Relaxed structures from a DFT study of an O vacancy near the interface of orthorhombic Hf0.5Zr0.5O2(100) on amorphous SiO2

They can include metastable forms and reference structures, such as a clean host or a free molecule. Learned potentials proposed many of the starting structures, and made any amorphous part.

A periodic cell (Hf50O347Si74Zr50, charge -1, net moment 1 μB), relaxed in HSE06:
521
Lattice="11.3553 11.343 0 -11.2586 11.343 0 0 0 25.8547" pbc="T T T"
O 0.684 1.211 0.044
O -1.529 19.344 0.001
O 2.956 6.062 0.088
O -1.584 7.944 0.068
O -0.053 10.143 0.137
O 2.955 17.277 0.135
O -0.079 21.617 0.074
O -6.304 7.595 0.197
O 5.008 7.677 0.23
O 7.32 8.877 0.246
O 6.819 12.412 0.209
O -4.571 12.524 0.157
O 0.399 6.732 0.285
O -4.024 8.876 0.255
O -8.834 10.782 0.314
O -1.97 13.192 0.311
O 9.393 13.256 0.268
O 0.428 18.129 0.316
O 2.491 10.909 0.379
O -6.276 15.543 0.379
O 4.961 15.453 0.385
Hf 1.204 4.916 0.883
Hf -7.729 9.134 0.903
Zr -2.17 15.471 0.925
Zr -2.172 4.15 0.965
Hf 3.601 9.267 1.011
Zr 2.437 13.131 0.956
Hf 1.133 16.293 0.953
Zr -4.589 10.772 1.248
Zr 0.029 19.942 1.22
Zr 4.633 5.864 1.318
Zr 0.009 8.465 1.307
Zr 6.825 10.68 1.305
Zr 4.7 17.128 1.315
Hf -3.107 7.405 1.403
Hf -0.838 11.884 1.434
Hf 10.488 11.953 1.433
Zr -8.658 12.773 1.372
Hf -5.493 14.115 1.409
Hf 5.962 14.111 1.366
Hf -3.026 18.758 1.39
O -2.603 10.761 1.771
O 8.782 10.768 1.765
O 4.274 12.964 1.786
O -0.359 15.07 1.844
O -0.366 3.824 1.89
O -4.731 6.192 1.873
O 1.92 8.505 1.867
O -4.662 17.626 1.882
O 1.927 19.855 1.876
O -6.035 10.087 2.433
O 5.263 10.067 2.379
O -3.642 14.689 2.397
O 2.046 14.726 2.443
O 7.7 14.679 2.445
O 0.784 1.081 2.543
O 2 3.233 2.506
O 2.98 5.502 2.495
O 0.937 12.416 2.451
O -2.443 5.617 2.605
O -7.161 7.896 2.623
O -1.486 7.944 2.595
O 3.202 16.92 2.633
O -2.373 16.961 2.582
O -1.375 19.281 2.56
O 4.173 7.817 2.655
O -0.33 10.208 2.725
O -4.755 12.385 2.73
O -0.247 21.559 2.706
O 6.5 12.351 2.764
O 0.625 6.4 2.946
O 7.469 8.761 2.939
O -8.371 11.218 2.912
O 0.741 17.541 2.926
O -3.858 8.654 2.994
O 5.305 15.424 2.977
O -5.995 15.606 2.966
O -1.568 1.688 3.09
O 2.986 10.792 3.063
O -1.481 12.982 3.095
Zr 0.205 2.867 3.631
Zr 2.393 7.317 3.604
Zr 4.603 11.857 3.619
Zr -6.581 11.953 3.624
Zr 0.28 14.185 3.598
Zr -4.192 16.496 3.623
Zr 2.46 18.674 3.603
Zr -4.266 5.131 3.656
Zr -2.11 9.708 3.72
Zr 9.247 9.712 3.724
Hf 3.417 4.003 3.923
Hf -1.05 6.344 4.039
Hf -5.685 8.613 3.96
Hf 5.638 8.592 3.954
Hf -10.096 10.93 4.02
Hf 1.222 10.886 3.99
Hf -3.307 13.192 4.004
Hf 7.971 13.176 4.029
Hf 3.453 15.428 4.014
Hf -0.964 17.653 4.013
O -5.504 6.543 4.475
O 5.878 6.579 4.502
O 1.27 8.818 4.511
O -3.223 11.139 4.547
O 8.116 11.135 4.546
O 3.56 13.357 4.477
O -0.911 15.602 4.52
O 1.336 20.182 4.491
O -0.973 4.296 4.551
O -7.737 13.358 4.58
O 2.778 5.806 5.043
O -6.263 10.355 5.044
O 5.068 10.351 5.017
O 0.548 12.634 5.026
O -3.957 14.93 5.035
O -1.68 19.452 5.046
O 0.486 1.302 5.072
O -1.751 8.114 5.08
O 7.33 14.921 5.067
O 2.796 17.169 5.104
O 1.656 3.567 5.237
O -2.871 5.848 5.239
O 1.719 14.903 5.23
O -2.772 17.187 5.225
O -7.378 8.091 5.253
O 3.952 8.09 5.263
O -0.607 10.388 5.285
O -5.067 12.666 5.336
O -0.543 21.739 5.28
O 6.237 12.651 5.359
O 6.988 8.854 5.65
O 0.19 6.561 5.723
O -4.347 8.849 5.672
O -8.845 11.1 5.709
O 2.472 11.113 5.722
O -2.084 13.394 5.747
O -6.565 15.62 5.689
O 4.726 15.622 5.707
O 0.248 17.903 5.701
O 9.22 13.401 5.757
Zr 4.572 6.331 6.243
Zr -2.208 4.105 6.304
Zr 0.068 8.649 6.267
Zr -4.468 10.909 6.288
Zr 6.851 10.901 6.282
Zr -8.954 13.174 6.298
Zr 2.347 13.153 6.28
Zr -2.159 15.441 6.29
Zr 4.616 17.7 6.269
Zr 0.125 19.988 6.261
Hf 1.357 5.149 6.628
Hf -3.201 7.454 6.6
Hf -7.662 9.7 6.606
Hf 3.643 9.688 6.602
Hf -0.907 11.989 6.604
Hf 10.402 12.001 6.626
Hf 1.404 16.492 6.647
Hf -3.147 18.786 6.58
Hf 5.894 14.242 6.666
Hf -5.423 14.251 6.653
O -4.897 6.267 7.121
O 1.913 8.597 7.138
O -4.842 17.611 7.116
O 1.962 19.926 7.13
O -0.371 4.012 7.184
O -2.646 10.865 7.189
O 8.667 10.871 7.189
O -7.132 13.128 7.23
O 4.169 13.122 7.197
O -0.323 15.357 7.171
O 0.814 1.15 7.618
O -1.422 7.981 7.649
O 5.396 10.258 7.641
O 0.858 12.5 7.586
O -1.372 19.321 7.629
O 3.126 5.69 7.653
O -5.911 10.26 7.664
O -3.65 14.803 7.707
O 7.663 14.803 7.725
O 3.182 17.026 7.679
O -2.543 5.715 7.848
O -0.284 10.24 7.829
O -2.494 17.055 7.84
O -0.233 21.578 7.828
O 1.979 3.419 7.945
O -7.045 8.006 7.866
O 4.259 8.007 7.872
O 2.025 14.76 7.937
O -4.746 12.525 7.987
O 6.557 12.53 7.992
O 0.753 6.293 8.336
O -3.795 8.599 8.33
O 7.514 8.599 8.314
O 0.8 17.641 8.33
O -1.542 1.791 8.426
O -8.246 10.851 8.368
O 3.065 10.851 8.368
O -1.496 13.132 8.418
O -6.025 15.348 8.414
O 5.285 15.338 8.419
Zr -4.373 5.244 8.911
Zr 2.493 7.446 8.864
Zr -2.088 9.76 8.883
Zr 9.216 9.758 8.879
Zr 0.219 14.246 8.941
Zr -4.325 16.59 8.901
Zr 2.543 18.795 8.868
Zr 0.174 2.907 8.953
Zr -6.522 12.003 8.963
Zr 4.781 12.001 8.953
Hf 1.217 10.84 9.136
Hf -10.095 10.853 9.143
Hf -1.096 6.443 9.176
Hf -1.054 17.784 9.168
Hf 3.421 4.053 9.349
Hf -5.613 8.732 9.289
Hf 5.696 8.727 9.277
Hf -3.335 13.294 9.344
Hf 3.466 15.401 9.344
Hf 7.971 13.294 9.352
O -5.603 6.64 9.69
O 5.704 6.639 9.687
O 1.216 8.79 9.654
O 1.267 20.139 9.65
O -0.986 4.382 9.836
O -0.944 15.725 9.822
O -3 11.307 9.986
O 8.303 11.304 9.975
O -7.722 13.336 10.011
O 3.589 13.336 9.995
O 0.63 1.24 10.119
O 0.699 12.581 10.087
O 2.739 5.845 10.243
O -1.704 8.181 10.232
O 5.176 10.492 10.234
O 2.783 17.194 10.247
O -1.654 19.521 10.223
O -6.147 10.491 10.254
O -2.891 5.996 10.401
O -0.591 10.404 10.36
O -3.956 15.074 10.401
O 7.352 15.076 10.413
O -2.845 17.341 10.396
O -0.546 21.744 10.36
O 1.606 3.565 10.639
O -7.414 8.224 10.552
O 3.893 8.226 10.555
O -5.063 12.821 10.637
O 6.247 12.824 10.639
O 1.654 14.91 10.623
O -4.286 8.986 10.944
O 7.028 8.985 10.935
O 0.014 6.581 11.008
O 4.711 15.673 11.046
O 0.061 17.925 10.999
O -2.146 2.239 11.143
O -9.039 10.871 11.122
O 2.27 10.867 11.116
O -2.1 13.585 11.138
O -6.595 15.673 11.05
Zr 4.458 6.43 11.44
Zr 0.127 8.693 11.437
Zr 4.508 17.769 11.443
Zr 0.177 20.033 11.432
Zr -2.261 4.301 11.492
Zr -9.089 12.916 11.522
Zr 2.224 12.913 11.503
Zr -2.218 15.647 11.482
Zr -4.576 10.99 11.685
Zr 6.742 10.989 11.674
Hf -1.295 11.777 11.658
Hf 10.032 11.781 11.663
Hf -3.075 7.582 11.826
Hf 1.279 16.635 11.839
Hf -3.025 18.929 11.825
Hf 1.226 5.288 11.852
O 6.387 6.41 12.149
Hf -5.357 14.413 12.107
Hf 5.956 14.414 12.106
O -4.919 6.395 12.155
O 1.809 8.271 12.295
Hf -7.959 9.525 12.304
Hf 3.345 9.524 12.308
O 1.862 19.612 12.286
O -0.445 4.012 12.532
O -0.393 15.361 12.502
O 0.264 1.508 12.615
O -2.865 11.158 12.603
O 8.455 11.152 12.592
O 0.313 12.85 12.58
O 2.998 5.848 12.823
O 3.049 17.183 12.823
O -1.414 8.205 12.874
O -0.359 10.358 12.938
O -1.364 19.552 12.874
O -0.292 21.698 12.938
O -2.522 5.831 12.987
O -7.81 12.357 12.985
O 3.508 12.358 12.964
O -2.478 17.175 12.983
O -6.151 10.418 13.083
O 5.161 10.417 13.068
O -5.196 12.636 13.141
O 6.123 12.635 13.137
O -6.683 7.756 13.181
O 4.619 7.764 13.181
O -3.809 15.183 13.221
O 7.507 15.178 13.227
O 1.891 3.292 13.292
O 1.942 14.632 13.262
Si 0.278 2.89 13.427
Si 0.328 14.234 13.388
O -4.016 8.309 13.523
O 7.293 8.317 13.522
Si -5.193 7.258 13.566
Si 6.111 7.27 13.562
O -6.729 14.786 13.578
O 4.58 14.785 13.569
O 0.8 5.87 13.777
Si -6.485 11.869 13.787
Si 4.831 11.868 13.772
O 0.847 17.211 13.764
Si -0.978 9.3 14.011
Si -0.915 20.643 14.011
Si -3.48 5.177 14.141
Si -3.445 16.526 14.135
O -8.592 9.872 14.18
O 2.71 9.883 14.181
Si 2.276 6.152 14.318
Si 2.322 17.483 14.313
Si 3.168 3.532 14.394
Si 3.212 14.865 14.375
O -4.799 6.048 14.616
O -4.764 17.398 14.607
O 0.301 8.759 14.817
O -0.22 14.033 14.842
O 0.36 20.09 14.817
O -0.261 2.681 14.887
O -2.118 9.592 15.121
O 9.221 9.607 15.134
O 2.902 4.92 15.168
O 2.519 7.468 15.197
Si 1.87 8.959 15.184
O 2.937 16.244 15.162
O 2.576 18.795 15.193
Si 1.929 20.286 15.181
O -6.516 12.011 15.416
O 4.795 12.005 15.401
O -2.591 4.984 15.475
O -8.376 13.734 15.51
O 2.921 13.711 15.476
O -2.57 16.339 15.478
O -10.881 11.645 16.019
O 0.413 11.641 15.959
Si -0.229 1.776 16.223
Si -0.172 13.123 16.171
Si -7.151 13.167 16.392
Si 4.148 13.161 16.365
O -1.779 7.343 16.454
O 5.131 14.455 16.542
O -1.728 18.693 16.462
Si -2.096 8.931 16.613
O -1.718 12.944 16.59
O 9.579 12.926 16.639
O -6.154 14.446 16.581
Si -2.018 20.285 16.625
Si -1.886 5.757 16.724
O 1.774 9.576 16.703
Si -1.845 17.105 16.718
O 1.844 20.896 16.703
O -0.443 16.357 17.032
O -0.49 5.017 17.088
Si 0.525 10.511 17.14
Si 0.615 21.836 17.175
O 0.561 2.644 17.331
O 0.635 13.995 17.265
O -3.52 9.119 17.416
O 7.815 9.146 17.415
O -0.869 9.684 17.37
O -3.729 14.339 17.419
O 7.552 14.365 17.393
O -0.787 21.021 17.403
Si -5.193 14.846 17.815
Si 6.084 14.881 17.773
O -7.59 12.726 17.898
O 3.709 12.723 17.871
Si -2.479 13.475 17.902
Si 8.782 13.494 17.918
O -2.692 5.538 18.087
Si -0.126 15.16 18.09
O 6.129 16.463 18.142
O -2.62 16.87 18.099
Si -0.196 3.816 18.153
O -5.152 16.424 18.195
O -10.431 11.313 18.541
O 0.748 11.385 18.494
O -1.542 3.1 18.741
O -2.978 12.199 18.73
O -1.445 14.428 18.714
O 8.219 12.251 18.764
Si -4.231 8.869 18.877
Si 7.148 8.89 18.894
Si -3.981 5.772 18.989
Si -3.904 17.107 19.012
O -5.675 13.99 19.097
O 5.579 14.058 19.065
O -5.847 8.974 19.154
O 5.551 9.09 19.217
O -3.975 7.341 19.286
O 7.331 7.341 19.252
Si 4.268 13.162 19.349
O 0.782 15.686 19.288
O 0.704 4.307 19.373
Si -7 13.112 19.38
O 1.52 6.784 19.75
O 1.363 18.245 19.69
O 0.785 9.291 19.83
O -3.562 9.919 19.902
O 7.945 9.873 19.9
Si 0.359 10.828 19.965
Si -2.735 11.291 20.035
Si 8.577 11.346 20.048
Si 0.439 22.294 20.041
O -6.599 11.756 20.135
O 0.664 20.716 20.128
O -1.204 10.923 20.235
O 10.153 11.269 20.233
O 4.702 11.849 20.156
O -3.859 5.007 20.394
O 3.311 13.982 20.385
O -3.757 16.381 20.438
Si 1.25 16.772 20.352
Si 1.221 5.357 20.459
O -8.177 8.686 20.455
O 3.207 8.675 20.516
O -7.897 13.908 20.48
Si 1.668 8.18 20.551
Si -6.568 8.716 20.605
Si 1.641 19.555 20.602
Si 4.81 8.792 20.652
O 2.715 16.43 20.91
O 2.581 4.893 21.156
O 1.072 11.622 21.158
O -10.135 11.77 21.18
O -6.153 15.688 21.233
O -6.072 7.36 21.342
O 8.005 12.083 21.337
O -3.175 12.162 21.294
O 5.135 15.608 21.282
O 5.371 7.449 21.356
Si 3.6 15.207 21.442
Si 3.644 3.776 21.561
O 0.248 16.841 21.628
O 0.157 5.58 21.658
O -6.127 9.845 21.679
O 5.17 9.95 21.729
Si -6.519 11.398 21.718
Si 4.738 11.493 21.741
Si -4.638 15.912 21.709
Si 6.657 15.887 21.688
O 0.982 8.02 22.015
O 1.163 19.233 22.117
O -4 14.533 22.231
O 7.349 14.539 22.213
O 3.313 11.675 22.418
Si -3.966 12.942 22.43
O -7.906 11.563 22.483
O -5.458 12.332 22.488
O 5.765 12.442 22.549
Si 7.291 12.956 22.452
Si -9.462 11.908 22.634
Si 1.734 11.878 22.598
O -4.739 5.702 22.82
Si 0.441 6.697 22.81
Si 0.525 17.911 22.822
Si -5.784 6.938 22.883
Si 5.577 6.995 22.899
O -4.686 17.06 22.852
O 3.328 14.963 23.02
O -7.651 14.8 23.149
O 1.408 13.362 23.159
O 1.607 2.011 23.303
O 4.167 6.696 23.601
O 4.198 17.902 23.627
O -0.893 6.799 23.704
O -5.085 8.14 23.736
O 1.224 10.817 23.718
O -10.1 10.87 23.712
O -0.818 18.093 23.685
O 1.67 6.341 23.768
O 6.278 8.185 23.764
O -3.167 12.678 23.81
O 8.119 12.717 23.821
O 1.693 17.441 23.819
Si 2.493 14.127 24.135
Si 2.651 2.799 24.316
Si 2.901 6.984 24.601
Si 2.919 18.152 24.611
O 3.331 13.052 24.976
O 2.77 8.514 25.098
O 2.766 19.691 25.071
Si -5.365 8.635 25.23
Si 5.947 8.688 25.245
O 1.841 3.78 25.305
Si -1.098 6.422 25.288
Si 1.147 11.001 25.309
Si -10.176 11.105 25.297
Si -3.324 13.287 25.28
Si 7.993 13.257 25.312
Si -1.035 17.797 25.284
O -7.845 13.188 25.382
O -0.659 4.782 25.521
O -3.671 14.833 25.499
O 1.859 14.864 25.491
O -0.57 16.152 25.536
O -6.094 10.047 25.573
O 5.279 10.118 25.609
O 7.5 14.751 25.665
O -2.677 5.902 25.835
O 0.614 12.47 25.789
O -2.59 17.279 25.831
